Crystal record: Hf2Ni6B (Fm-3m)

This crystal was built from Hf2Co6B (Fm-3m; itself a constructed crystal) by replacing Co by Ni.

We optimised the atoms and lattice with plane-wave r2SCAN in VASP, keeping the symmetry. For comparison we relaxed it with the machine-learned potential PET-OMat-S and vdW-DF2 (VASP).

Computing times, on virtual CPUs of a shared Intel Xeon server
Method | k-points | One run
r2SCAN (VASP) | 8×8×8 | not given
r2SCAN (GPAW) | 8×8×8 | 2.7 min on 8 CPUs
vdW-DF2 (VASP) | 8×8×8 | not given
TPSS (VASP) | 8×8×8 | not given
PET-OMat-S | n/a | under 1 s on 1 CPU
PBEsol+DMFT (w2dynamics) | 12×12×12 | not given
One run is the wall time to compute the 9-atom cell from scratch, at fixed geometry with those k-points, plus any analysis of its bands, orbitals and charges, which differs between methods. DMFT's k-points and times are for primitive cells, which can have fewer atoms, and one run covers its bands and all the iterations of its loop.

A machine-learned potential finds that this structure, once disturbed, distorts and gains at least 55 meV per atom. The properties listed below are for a state with no moment on Ni. vdW-DF2 is the second nonlocal van der Waals functional, made for molecules. The density of states is a broadened average over interpolated bands, and can be 20% or more from the value at the Fermi level itself.

Method | Formation energy (eV/atom) | Volume per atom (Å³) | Density of states at E_F (states/eV per atom)
r2SCAN | −0.431 | 12.00 | 0.66
PET-OMat-S | −0.443 | 12.25 | n/a
vdW-DF2 | −0.414 | 13.17 | 0.71

It has no band gap in r2SCAN, and the states at the Fermi level are mainly Ni d. Dynamical mean-field theory (PBEsol+DMFT in w2dynamics; U = 8.5 eV and J = 0.93 eV on Ni d) describes the paramagnet at 600 K. Such results depend on U and J. The paramagnet is a Fermi liquid. It has a mass enhancement of 1.2 and no large unscreened d moment.

At 0 K, PET-OMat-S finds it unstable against strain.

The crystal is cubic (Fm-3m). Its primitive cell in POSCAR format:
Hf2Ni6B
1.0
-2.6729 -2.6729 3.78
-2.6729 2.6729 3.78
-5.3458 0 0
B Ni Hf
1 6 2
Direct
0 0 0
0.7389 0.2611 0.2611
0.2611 0.7389 0.7389
0.2611 0.7389 0.2611
0.7389 0.2611 0.7389
0.2611 0.2611 0.7389
0.7389 0.7389 0.2611
0.25 0.25 0.25
0.75 0.75 0.75